Relaxed structures from a DFT study of Hg at the Σ5 (210)[001] symmetric tilt grain boundary in fcc Al

They can include metastable forms and reference structures, such as a clean host or a free molecule. Learned potentials proposed many of the starting structures, and made any amorphous part.

A periodic cell (255 Al and 1 Hg atoms), relaxed in r2SCAN:
256
Lattice="15.9786 0 0 0 15.9786 0 0 0 15.9786" pbc="T T T"
Al 0.002 0.001 0.001
Al 3.993 0 0
Al 7.984 0 0
Hg 11.979 0.004 0.004
Al 1.996 1.998 0.001
Al 5.99 1.998 0.001
Al 9.942 2.04 0.002
Al 14.021 2.039 0.003
Al 0.013 4.009 0.002
Al 3.993 3.995 0
Al 7.973 4.01 0.002
Al 11.983 3.996 0.003
Al 2 5.997 0.001
Al 5.987 5.997 0.001
Al 9.985 5.993 0.001
Al 13.981 5.993 0.002
Al 0 7.99 0.001
Al 3.994 7.99 0.001
Al 7.987 7.99 0.001
Al 11.983 7.99 0.001
Al 2 9.982 0
Al 5.987 9.982 0
Al 9.986 9.986 -0.001
Al 13.981 9.986 0
Al 0.013 11.97 -0.001
Al 3.994 11.984 0.001
Al 7.974 11.97 -0.001
Al 14.021 13.941 -0.002
Al 1.996 13.982 0
Al 5.99 13.981 0
Al 1.997 0 1.998
Al 5.99 0 1.998
Al 9.943 0.003 2.04
Al 14.022 0.002 2.04
Al 0.009 2.005 2.005
Al 3.994 1.998 1.998
Al 7.979 2.004 2.005
Al 11.985 2.041 2.041
Al 2 3.998 2.001
Al 5.988 3.998 2.001
Al 9.98 4.004 2.005
Al 13.988 4.005 2.006
Al 0.002 5.997 2.002
Al 3.994 5.993 2
Al 7.986 5.996 2.002
Al 11.983 5.994 2
Al 1.998 7.989 2
Al 5.99 7.989 2
Al 9.986 7.989 1.999
Al 13.98 7.99 1.999
Al 0.002 9.982 2.001
Al 3.994 9.985 1.998
Al 7.986 9.983 2
Al 11.983 9.986 1.999
Al 2.001 11.981 2
Al 5.988 11.982 1.999
Al 9.98 11.975 2.005
Al 13.988 11.974 2.006
Al 11.984 13.939 2.04
Al 0.009 13.974 2.006
Al 3.994 13.982 1.998
Al 7.98 13.975 2.004
Al 0.013 0.002 4.01
Al 3.994 -0.001 3.995
Al 7.974 0.002 4.01
Al 11.983 0.002 3.998
Al 2 2.001 3.999
Al 5.988 2.001 3.998
Al 9.98 2.005 4.005
Al 13.988 2.006 4.006
Al 0.002 3.999 4
Al 3.994 3.997 3.998
Al 7.987 3.998 3.999
Al 11.983 4.01 4.01
Al 1.998 5.993 3.998
Al 5.99 5.993 3.998
Al 9.983 5.997 3.999
Al 13.984 5.997 4
Al 0.001 7.989 3.998
Al 3.994 7.988 3.997
Al 7.987 7.989 3.998
Al 11.983 7.99 3.997
Al 1.998 9.985 3.997
Al 5.99 9.985 3.997
Al 9.985 9.982 3.999
Al 13.982 9.982 3.999
Al 0.002 11.98 3.999
Al 3.994 11.983 3.996
Al 7.987 11.981 3.998
Al 11.983 11.968 4.011
Al 2 13.98 3.998
Al 5.988 13.98 3.997
Al 9.98 13.974 4.004
Al 13.987 13.973 4.006
Al 2 0 5.997
Al 5.987 0 5.997
Al 9.985 0.001 5.993
Al 13.981 0.001 5.994
Al 0.002 2.001 5.997
Al 3.994 2 5.994
Al 7.986 2.002 5.997
Al 11.983 2 5.994
Al 1.998 3.997 5.994
Al 5.99 3.997 5.993
Al 9.983 3.999 5.997
Al 13.983 3.999 5.997
Al -0.001 5.994 5.994
Al 3.994 5.992 5.993
Al 7.989 5.993 5.994
Al 11.983 5.996 5.996
Al 1.997 7.989 5.994
Al 5.991 7.989 5.993
Al 9.985 7.989 5.994
Al 13.981 7.989 5.994
Al 0 9.985 5.995
Al 3.994 9.986 5.994
Al 7.988 9.985 5.994
Al 11.983 9.982 5.997
Al 1.998 11.982 5.995
Al 5.99 11.982 5.994
Al 9.985 11.98 5.997
Al 13.982 11.98 5.997
Al 0.002 13.979 5.997
Al 3.994 13.981 5.994
Al 7.986 13.979 5.997
Al 11.983 13.98 5.994
Al 0 0 7.99
Al 3.994 0 7.99
Al 7.987 0 7.99
Al 11.983 0 7.99
Al 1.998 1.999 7.989
Al 5.99 1.999 7.989
Al 9.986 1.999 7.99
Al 13.98 1.999 7.99
Al 0 3.998 7.989
Al 3.994 3.996 7.988
Al 7.987 3.997 7.989
Al 11.983 3.997 7.99
Al 1.997 5.993 7.989
Al 5.991 5.993 7.989
Al 9.985 5.993 7.989
Al 13.981 5.993 7.99
Al -0.001 7.989 7.99
Al 3.994 7.99 7.99
Al 7.989 7.989 7.99
Al 11.983 7.99 7.99
Al 1.997 9.986 7.991
Al 5.991 9.986 7.99
Al 9.985 9.986 7.99
Al 13.981 9.986 7.99
Al 0.001 11.981 7.991
Al 3.994 11.983 7.991
Al 7.987 11.982 7.99
Al 11.983 11.983 7.99
Al 1.998 13.98 7.991
Al 5.99 13.98 7.99
Al 9.986 13.98 7.99
Al 13.98 13.98 7.99
Al 2 0 9.983
Al 5.987 0 9.983
Al 9.985 -0.001 9.987
Al 13.981 -0.001 9.987
Al 0.002 2 9.983
Al 3.994 1.998 9.985
Al 7.985 2 9.983
Al 11.983 1.999 9.987
Al 1.998 3.997 9.986
Al 5.99 3.997 9.985
Al 9.984 3.998 9.983
Al 13.982 3.999 9.983
Al 0 5.994 9.986
Al 3.994 5.993 9.986
Al 7.988 5.994 9.985
Al 11.983 5.997 9.983
Al 1.997 7.99 9.986
Al 5.991 7.99 9.986
Al 9.985 7.989 9.986
Al 13.981 7.99 9.986
Al -0.001 9.985 9.986
Al 3.994 9.986 9.987
Al 7.988 9.985 9.986
Al 11.983 9.983 9.984
Al 1.997 11.982 9.986
Al 5.99 11.982 9.986
Al 9.983 11.98 9.982
Al 13.983 11.98 9.983
Al 0.002 13.978 9.983
Al 3.994 13.979 9.986
Al 7.986 13.978 9.983
Al 11.983 13.979 9.987
Al 0.012 -0.001 11.971
Al 3.993 0.001 11.985
Al 7.974 -0.001 11.97
Al 2 1.999 11.982
Al 5.987 1.999 11.982
Al 9.979 2.005 11.975
Al 13.987 2.005 11.975
Al 0.001 3.999 11.981
Al 3.993 3.996 11.983
Al 7.986 3.998 11.981
Al 11.983 4.011 11.969
Al 1.998 5.994 11.982
Al 5.99 5.994 11.982
Al 9.984 5.997 11.98
Al 13.982 5.997 11.981
Al 0.001 7.99 11.982
Al 3.994 7.991 11.983
Al 7.987 7.99 11.982
Al 11.983 7.99 11.983
Al 1.998 9.986 11.982
Al 5.99 9.986 11.982
Al 9.983 9.982 11.98
Al 13.983 9.982 11.98
Al 0.002 11.979 11.98
Al 3.994 11.982 11.982
Al 7.986 11.98 11.98
Al 11.983 11.97 11.97
Al 2 13.979 11.981
Al 5.987 13.978 11.981
Al 9.978 13.973 11.974
Al 13.987 13.973 11.975
Al 11.983 15.977 11.984
Al 11.983 2.04 13.939
Al 11.983 13.941 13.941
Al 9.944 15.976 13.94
Al 14.021 15.976 13.942
Al 1.996 0 13.982
Al 5.99 0 13.982
Al 0.008 2.005 13.975
Al 3.993 1.997 13.982
Al 7.979 2.004 13.975
Al 2 3.997 13.98
Al 5.987 3.997 13.98
Al 9.979 4.005 13.974
Al 13.986 4.004 13.975
Al 0.002 5.997 13.979
Al 3.994 5.994 13.981
Al 7.985 5.997 13.979
Al 11.983 5.993 13.981
Al 1.998 7.99 13.98
Al 5.99 7.99 13.98
Al 9.985 7.989 13.98
Al 13.98 7.99 13.981
Al 0.002 9.983 13.978
Al 3.994 9.986 13.98
Al 7.986 9.982 13.978
Al 11.983 9.986 13.98
Al 2 11.98 13.979
Al 5.987 11.981 13.979
Al 9.979 11.973 13.973
Al 13.988 11.974 13.974
Al 0.009 13.974 13.975
Al 3.993 13.981 13.982
Al 7.978 13.974 13.974
Al 11.983 11.984 15.977
Al 9.944 13.94 15.976

A periodic cell (256 Al and 1 Hg atoms), relaxed in r2SCAN:
257
Lattice="15.9786 0 0 0 15.9786 0 0 0 15.9786" pbc="T T T"
Al 2.029 1.997 0.029
Al 5.963 1.997 0.029
Al 0.023 4.015 0.021
Al 3.996 4.002 0.009
Al 7.969 4.015 0.021
Al 2.006 6 0.007
Al 5.985 6 0.007
Al 9.969 6.015 0.022
Al 14.001 6.015 0.022
Al 0.008 7.996 0.008
Al 3.996 7.992 0.007
Al 7.984 7.996 0.008
Al 11.985 8.02 0.029
Al 2.005 9.984 0.008
Al 5.987 9.984 0.008
Al 9.981 9.985 0.01
Al 13.99 9.985 0.01
Al 0.009 11.974 0.007
Al 3.996 11.975 0.008
Al 7.983 11.974 0.007
Al 11.985 11.95 0.033
Al 2.006 13.972 0.005
Al 5.986 13.972 0.005
Al 9.969 13.954 0.023
Al 14.002 13.954 0.023
Al 0.024 15.959 0.02
Al 3.996 15.969 0.009
Al 7.968 15.959 0.021
Al 9.899 1.999 0.074
Al 14.072 1.998 0.074
Al 11.985 4.086 0.075
Al 11.985 15.888 0.076
Al 0.033 1.996 2.026
Al 3.996 1.997 2.009
Al 7.959 1.996 2.026
Al 11.985 1.999 1.988
Al 2.007 4.003 2.004
Al 5.985 4.003 2.004
Al 9.976 4.007 2.018
Al 13.995 4.007 2.018
Al 0.008 6.001 2.003
Al 3.996 6 2
Al 7.984 6.001 2.003
Al 11.985 6.022 2.027
Al 2.002 7.991 1.998
Al 5.99 7.991 1.998
Al 9.98 7.998 2.005
Al 13.991 7.998 2.005
Al 0.008 9.984 2.001
Al 3.996 9.985 2.003
Al 7.984 9.984 2.001
Al 11.985 9.985 2.009
Al 2.003 11.977 2.001
Al 5.989 11.977 2.001
Al 9.98 11.972 2.005
Al 13.99 11.972 2.005
Al 11.985 13.945 2.027
Al 0.009 13.971 2.004
Al 3.996 13.97 2.002
Al 7.982 13.971 2.004
Al 2.01 15.968 2.006
Al 5.982 15.968 2.006
Al 9.978 15.965 2.016
Al 13.992 15.965 2.016
Al 2.013 1.996 3.992
Al 5.979 1.996 3.992
Al 9.987 1.996 3.992
Al 13.984 1.996 3.992
Al 0.014 4.003 3.991
Al 3.996 4.001 3.992
Al 7.978 4.003 3.991
Al 11.985 3.997 3.991
Al 2.005 6.001 3.991
Al 5.987 6.001 3.991
Al 9.981 6.003 3.992
Al 13.99 6.003 3.992
Al 0.008 7.994 3.991
Al 3.996 7.996 3.992
Al 7.984 7.994 3.991
Al 11.985 8.001 3.992
Al 2.003 9.985 3.992
Al 5.988 9.985 3.992
Al 9.982 9.985 3.992
Al 13.989 9.985 3.992
Al 0.008 11.977 3.994
Al 3.996 11.974 3.993
Al 7.984 11.977 3.994
Al 11.985 11.969 3.993
Al 2.005 13.969 3.994
Al 5.987 13.969 3.994
Al 9.981 13.967 3.993
Al 13.99 13.967 3.993
Al 0.014 15.968 3.993
Al 3.996 15.97 3.992
Al 7.978 15.968 3.993
Al 11.985 15.973 3.993
Al 0.033 1.996 5.958
Al 3.996 1.995 5.976
Al 7.959 1.996 5.958
Al 11.985 1.993 5.996
Al 2.009 4.003 5.979
Al 5.982 4.003 5.979
Al 9.978 4.006 5.968
Al 13.992 4.006 5.969
Al 0.009 6 5.981
Al 3.996 6.001 5.982
Al 7.982 6 5.981
Al 11.985 6.026 5.958
Al 2.003 7.994 5.984
Al 5.989 7.994 5.984
Al 9.98 7.998 5.979
Al 13.99 7.998 5.979
Al 0.008 9.986 5.984
Al 3.996 9.986 5.982
Al 7.984 9.986 5.984
Al 11.985 9.986 5.976
Al 2.002 11.979 5.986
Al 5.99 11.979 5.986
Al 9.98 11.972 5.98
Al 13.991 11.972 5.98
Al 11.985 13.948 5.958
Al 0.008 13.969 5.982
Al 3.996 13.971 5.985
Al 7.984 13.969 5.981
Al 2.007 15.968 5.98
Al 5.985 15.968 5.98
Al 9.976 15.964 5.967
Al 13.995 15.964 5.967
Al 9.898 1.993 7.91
Al 14.073 1.993 7.91
Al 11.985 4.084 7.908
Al 11.985 15.884 7.909
Al 2.029 1.995 7.956
Al 5.963 1.995 7.956
Al 0.024 4.012 7.964
Al 3.996 4.001 7.976
Al 7.968 4.012 7.964
Al 2.006 5.998 7.979
Al 5.986 5.998 7.979
Al 9.969 6.016 7.962
Al 14.002 6.016 7.962
Al 0.009 7.997 7.978
Al 3.996 7.995 7.977
Al 7.982 7.997 7.978
Al 11.985 8.019 7.952
Al 2.005 9.986 7.977
Al 5.987 9.986 7.977
Al 9.981 9.986 7.974
Al 13.989 9.986 7.974
Al 0.008 11.974 7.976
Al 3.996 11.978 7.978
Al 7.984 11.975 7.976
Al 11.985 11.951 7.955
Al 2.007 13.971 7.978
Al 5.985 13.971 7.978
Al 9.969 13.955 7.962
Al 14.002 13.955 7.963
Al 0.023 15.955 7.964
Al 3.996 15.969 7.976
Al 7.969 15.955 7.964
Al 11.985 1.999 9.486
Al 0.078 1.994 9.894
Al 7.914 1.994 9.894
Al 11.985 6.069 9.895
Al 11.985 13.902 9.891
Al 3.996 1.996 9.984
Al 2.02 4.002 9.975
Al 5.972 4.003 9.975
Al 9.953 4.027 9.951
Al 14.018 4.026 9.951
Al 0.023 6.013 9.966
Al 3.996 6.002 9.976
Al 7.968 6.013 9.966
Al 2.009 7.999 9.975
Al 5.982 7.999 9.975
Al 9.978 8.009 9.972
Al 13.992 8.009 9.972
Al 0.013 9.986 9.975
Al 3.996 9.985 9.977
Al 7.978 9.986 9.975
Al 11.985 9.986 9.98
Al 2.007 11.973 9.975
Al 5.985 11.973 9.975
Al 9.976 11.96 9.971
Al 13.995 11.96 9.971
Al 0.023 13.957 9.962
Al 3.996 13.968 9.976
Al 7.969 13.957 9.962
Al 9.96 15.944 9.951
Al 14.011 15.944 9.951
Al 2.02 15.966 9.973
Al 5.973 15.966 9.973
Al 1.993 1.996 11.982
Al 6 1.996 11.982
Al 9.49 1.997 11.982
Hg 11.985 1.992 11.98
Al 14.48 1.996 11.982
Al 3.996 3.994 11.982
Al 0.078 4.084 11.983
Al 7.913 4.085 11.983
Al 11.985 4.487 11.98
Al 2.029 6.022 11.982
Al 5.963 6.022 11.982
Al 9.899 6.067 11.984
Al 14.072 6.067 11.984
Al 0.033 8.019 11.982
Al 3.996 8.002 11.982
Al 7.959 8.019 11.982
Al 11.985 7.981 11.984
Al 2.013 9.985 11.982
Al 5.979 9.985 11.982
Al 9.987 9.985 11.982
Al 13.984 9.985 11.982
Al 0.033 11.951 11.982
Al 3.996 11.968 11.981
Al 7.959 11.951 11.982
Al 11.985 11.989 11.979
Al 2.029 13.949 11.981
Al 5.963 13.949 11.981
Al 9.898 13.903 11.979
Al 14.073 13.903 11.979
Al 11.986 15.478 11.985
Al 0.078 15.887 11.98
Al 7.914 15.887 11.98
Al 3.996 15.977 11.982
Al 3.996 1.996 13.979
Al 2.019 4.004 13.99
Al 5.973 4.005 13.99
Al 9.959 4.027 14.013
Al 14.011 4.027 14.013
Al 0.023 6.014 14.001
Al 3.996 6.002 13.987
Al 7.969 6.014 14.001
Al 2.007 7.997 13.989
Al 5.985 7.997 13.989
Al 9.976 8.011 13.993
Al 13.995 8.01 13.992
Al 0.014 9.984 13.988
Al 3.996 9.985 13.986
Al 7.978 9.984 13.988
Al 11.985 9.984 13.983
Al 2.01 11.972 13.988
Al 5.982 11.972 13.988
Al 9.978 11.961 13.991
Al 13.993 11.961 13.991
Al 0.024 13.957 13.998
Al 3.996 13.969 13.987
Al 7.968 13.957 13.998
Al 9.953 15.944 14.012
Al 14.018 15.944 14.012
Al 2.02 15.968 13.988
Al 5.972 15.968 13.988
Al 0.079 1.997 14.07
Al 7.913 1.997 14.07
Al 11.985 6.068 14.071
Al 11.985 13.9 14.07
Al 11.985 1.995 14.474

A periodic cell (159 Al and 1 Hg atoms), relaxed in r2SCAN with the first 25 atoms held:
160
Lattice="9.9866 4.4662 0 0 8.9323 0 0 0 29.5646" pbc="T T T"
Al 1.997 0.936 0
Al 0 5.402 0
Al 3.995 5.402 0
Al 7.989 5.402 0
Al 5.992 9.868 0
Al 1.997 3.582 1.27
Al 5.992 3.583 1.27
Al 0 8.049 1.27
Al 3.995 8.049 1.27
Al 7.989 8.049 1.27
Al 0 1.785 1.966
Al 1.997 6.252 1.966
Al 5.992 6.252 1.966
Al 3.995 10.718 1.966
Al 7.989 10.718 1.966
Al 0 1.785 27.598
Al 1.997 6.252 27.598
Al 5.992 6.252 27.598
Al 3.995 10.718 27.598
Al 7.989 10.718 27.598
Al 1.997 3.582 28.295
Al 5.992 3.583 28.295
Al 0 8.049 28.295
Al 3.995 8.049 28.295
Al 7.989 8.049 28.295
Al 0.001 4.487 2.899
Al 3.994 4.487 2.898
Al 7.991 4.486 2.9
Al 1.998 8.953 2.898
Al 5.992 8.951 2.898
Al 1.995 2.666 3.84
Al -0.001 7.131 3.841
Al 3.992 7.131 3.839
Al 7.987 7.131 3.841
Al 5.991 11.596 3.84
Al 1.994 5.359 4.692
Al 5.989 5.359 4.693
Al 9.985 5.359 4.696
Al 3.991 9.824 4.695
Al 7.988 9.825 4.694
Al 0 3.571 5.593
Al 3.994 3.57 5.591
Al 1.996 8.037 5.591
Al 5.991 8.037 5.592
Al 7.99 12.503 5.592
Al 1.996 1.77 6.488
Al 0.001 6.237 6.486
Al 3.994 6.238 6.484
Al 7.99 6.238 6.489
Al 5.994 10.702 6.484
Al 1.998 4.449 7.377
Al 5.995 4.449 7.378
Al 0.001 8.915 7.386
Al 3.994 8.913 7.38
Al 7.992 8.914 7.379
Al 0.002 2.658 8.283
Al 3.997 2.658 8.274
Al 1.999 7.128 8.276
Al 5.995 7.125 8.273
Al 7.993 11.593 8.276
Al 0.004 5.329 9.167
Al 3.998 5.326 9.163
Al 7.994 5.327 9.177
Al 1.999 9.791 9.176
Al 5.994 9.791 9.163
Al 2.006 3.54 10.06
Al 5.997 3.538 10.064
Al 0.006 8.002 10.078
Al 3.999 8.003 10.063
Al 7.992 8.004 10.06
Al 0.003 1.762 10.941
Al 2.012 6.23 10.921
Al 5.991 6.23 10.919
Al 4.005 10.696 10.919
Al 7.985 10.695 10.921
Al 0 4.423 11.844
Al 4.008 4.422 11.855
Al 7.984 4.402 11.87
Al 2.006 8.866 11.873
Al 5.982 8.885 11.857
Al 2.026 2.641 12.755
Al 0.001 7.073 12.802
Al 4.008 7.127 12.804
Al 7.967 7.111 12.754
Al 5.98 11.594 12.803
Al 0.004 0.768 13.501
Al 2.043 5.326 13.504
Al 5.999 5.328 13.512
Al 3.998 9.793 13.513
Al 7.947 9.792 13.503
Hg 0.005 3.406 14.786
Al 4.005 3.51 14.79
Al 2.006 7.955 14.787
Al 5.99 7.976 14.787
Al 7.992 12.415 14.789
Al 9.983 5.249 16.077
Al 2.038 5.34 16.074
Al 5.989 5.34 16.064
Al 3.985 9.809 16.064
Al 7.939 9.808 16.071
Al 2.023 2.661 16.829
Al 5.98 2.678 16.778
Al 0 7.089 16.778
Al 4.008 7.144 16.777
Al 7.963 7.126 16.825
Al 4.005 4.44 17.725
Al 7.98 4.422 17.709
Al 2.002 8.887 17.709
Al 5.978 8.906 17.721
Al 9.985 8.909 17.735
Al 9.985 6.248 18.634
Al 2.005 6.247 18.655
Al 5.984 6.248 18.655
Al 3.999 10.716 18.657
Al 7.98 10.714 18.653
Al 2.001 3.557 19.517
Al 5.993 3.553 19.515
Al 0.001 8.017 19.499
Al 3.995 8.019 19.514
Al 7.988 8.022 19.517
Al 0.003 5.341 20.404
Al 3.997 5.339 20.408
Al 7.993 5.339 20.395
Al 1.997 9.806 20.397
Al 5.992 9.806 20.407
Al 0 2.67 21.29
Al 3.995 2.671 21.299
Al 1.995 7.138 21.296
Al 5.992 7.135 21.297
Al 7.99 11.604 21.296
Al 1.996 4.457 22.194
Al 5.992 4.455 22.193
Al 3.992 8.923 22.192
Al 7.989 8.923 22.194
Al 9.985 13.389 22.186
Al 1.995 1.776 23.084
Al 3.993 6.242 23.086
Al 7.989 6.241 23.084
Al 5.991 10.709 23.088
Al 9.984 10.708 23.085
Al 3.992 3.573 23.981
Al 7.986 3.574 23.98
Al 1.993 8.041 23.98
Al 5.989 8.039 23.981
Al 9.983 8.039 23.981
Al 1.994 5.36 24.873
Al 5.99 5.358 24.874
Al 9.983 5.359 24.871
Al 3.991 9.826 24.873
Al 7.987 9.826 24.873
Al 1.997 2.662 25.729
Al 3.994 7.129 25.728
Al 7.99 7.128 25.729
Al 5.992 11.596 25.729
Al 9.985 11.596 25.727
Al 3.993 4.482 26.665
Al 7.988 4.483 26.665
Al 1.996 8.95 26.666
Al 5.992 8.949 26.665
Al 9.984 8.949 26.665

A periodic cell (159 Al and 1 Hg atoms), relaxed in r2SCAN with the first 25 atoms held:
160
Lattice="9.9866 4.4662 0 0 8.9323 0 0 0 29.5646" pbc="T T T"
Al 1.997 0.936 0
Al 0 5.402 0
Al 3.995 5.402 0
Al 7.989 5.402 0
Al 5.992 9.868 0
Al 1.997 3.582 1.27
Al 5.992 3.583 1.27
Al 0 8.049 1.27
Al 3.995 8.049 1.27
Al 7.989 8.049 1.27
Al 0 1.785 1.966
Al 1.997 6.252 1.966
Al 5.992 6.252 1.966
Al 3.995 10.718 1.966
Al 7.989 10.718 1.966
Al 0 1.785 27.598
Al 1.997 6.252 27.598
Al 5.992 6.252 27.598
Al 3.995 10.718 27.598
Al 7.989 10.718 27.598
Al 1.997 3.582 28.295
Al 5.992 3.583 28.295
Al 0 8.049 28.295
Al 3.995 8.049 28.295
Al 7.989 8.049 28.295
Al 0.001 4.484 2.899
Al 3.995 4.485 2.898
Al 7.99 4.484 2.901
Al 5.992 8.95 2.899
Al 1.999 8.951 2.901
Al 1.996 2.662 3.842
Al 0 7.129 3.842
Al 3.993 7.128 3.841
Al 7.987 7.128 3.841
Al 5.991 11.594 3.84
Al 1.995 5.354 4.693
Al 5.989 5.355 4.693
Al 9.985 5.354 4.697
Al 3.992 9.821 4.696
Al 7.988 9.82 4.693
Al 0.001 3.564 5.59
Al 3.994 3.566 5.591
Al 1.998 8.033 5.594
Al 5.99 8.031 5.591
Al 7.991 12.498 5.592
Al 1.998 1.763 6.494
Al 0.001 6.231 6.488
Al 3.994 6.232 6.486
Al 7.991 6.231 6.484
Al 5.994 10.696 6.484
Al 1.998 4.443 7.379
Al 5.995 4.441 7.377
Al 0.005 8.907 7.389
Al 3.995 8.908 7.39
Al 7.991 8.905 7.379
Al -0.001 2.651 8.274
Al 4.003 2.651 8.275
Al 2.002 7.12 8.283
Al 5.996 7.118 8.279
Al 7.993 11.582 8.281
Al 4.005 5.321 9.166
Al 7.992 5.314 9.17
Al 2.001 9.782 9.19
Al 6 9.781 9.168
Al 9.984 9.784 9.167
Al 2.002 3.53 10.042
Al 5.998 3.528 10.067
Al 0.004 7.989 10.079
Al 4.003 7.989 10.08
Al 7.996 7.991 10.065
Al 2.003 6.21 10.929
Al 6.008 6.222 10.932
Al 9.971 6.213 10.921
Al 4.022 10.679 10.925
Al 7.984 10.69 10.934
Al 4.017 4.423 11.852
Al 7.976 4.399 11.861
Al 2.003 8.832 11.887
Al 6.013 8.864 11.864
Al 9.972 8.884 11.857
Al 4.016 7.101 12.816
Al 7.994 7.103 12.815
Al 5.994 11.572 12.821
Al 9.973 11.562 12.814
Hg 1.999 2.635 12.996
Al 5.999 5.302 13.52
Al 9.939 5.263 13.527
Al 2.002 5.374 13.526
Al 4.051 9.738 13.527
Al 7.993 9.768 13.521
Al 2.005 7.984 14.806
Al 6.013 7.952 14.795
Al 7.98 12.418 14.798
Al 4.071 3.539 14.869
Al 9.916 8.014 14.87
Al 1.993 5.344 16.071
Al 6.005 5.349 16.076
Al 9.979 5.354 16.071
Al 3.991 9.822 16.071
Al 7.968 9.817 16.076
Al 1.998 2.682 16.79
Al 3.999 7.144 16.771
Al 7.978 7.148 16.8
Al 6.003 11.613 16.803
Al 9.984 11.611 16.772
Al 7.995 4.446 17.713
Al 3.999 4.453 17.718
Al 1.995 8.913 17.708
Al 5.984 8.913 17.712
Al 9.981 8.922 17.718
Al 1.996 6.264 18.642
Al 0.001 1.798 18.651
Al 3.993 1.798 18.651
Al 5.988 6.262 18.651
Al 7.991 10.73 18.652
Al 1.999 3.569 19.504
Al 5.994 3.568 19.513
Al 0.004 8.033 19.506
Al 3.993 8.032 19.505
Al 7.989 8.035 19.512
Al 0.005 5.353 20.402
Al 3.994 5.352 20.401
Al 7.991 5.351 20.398
Al 2 9.817 20.4
Al 5.993 9.817 20.399
Al 0.001 2.681 21.294
Al 3.995 2.682 21.294
Al 1.998 7.149 21.294
Al 5.991 7.148 21.294
Al 7.99 11.614 21.296
Al 1.996 4.465 22.19
Al 5.991 4.465 22.191
Al 9.985 4.466 22.189
Al 3.994 8.932 22.189
Al 7.99 8.933 22.19
Al 1.996 1.784 23.084
Al 3.992 6.25 23.083
Al 7.989 6.25 23.083
Al 5.991 10.716 23.083
Al 9.985 10.716 23.084
Al 3.991 3.58 23.979
Al 7.986 3.58 23.979
Al 1.994 8.046 23.978
Al 5.989 8.047 23.979
Al 9.983 8.045 23.98
Al 1.994 5.363 24.871
Al 5.989 5.365 24.873
Al 9.985 5.364 24.871
Al 3.992 9.831 24.871
Al 7.986 9.832 24.873
Al 1.997 2.667 25.728
Al 0 7.133 25.728
Al 3.993 7.133 25.728
Al 7.991 7.132 25.728
Al 5.991 11.599 25.728
Al 3.993 4.484 26.664
Al 7.989 4.485 26.664
Al 9.985 8.95 26.664
Al 1.996 8.952 26.665
Al 5.991 8.952 26.665
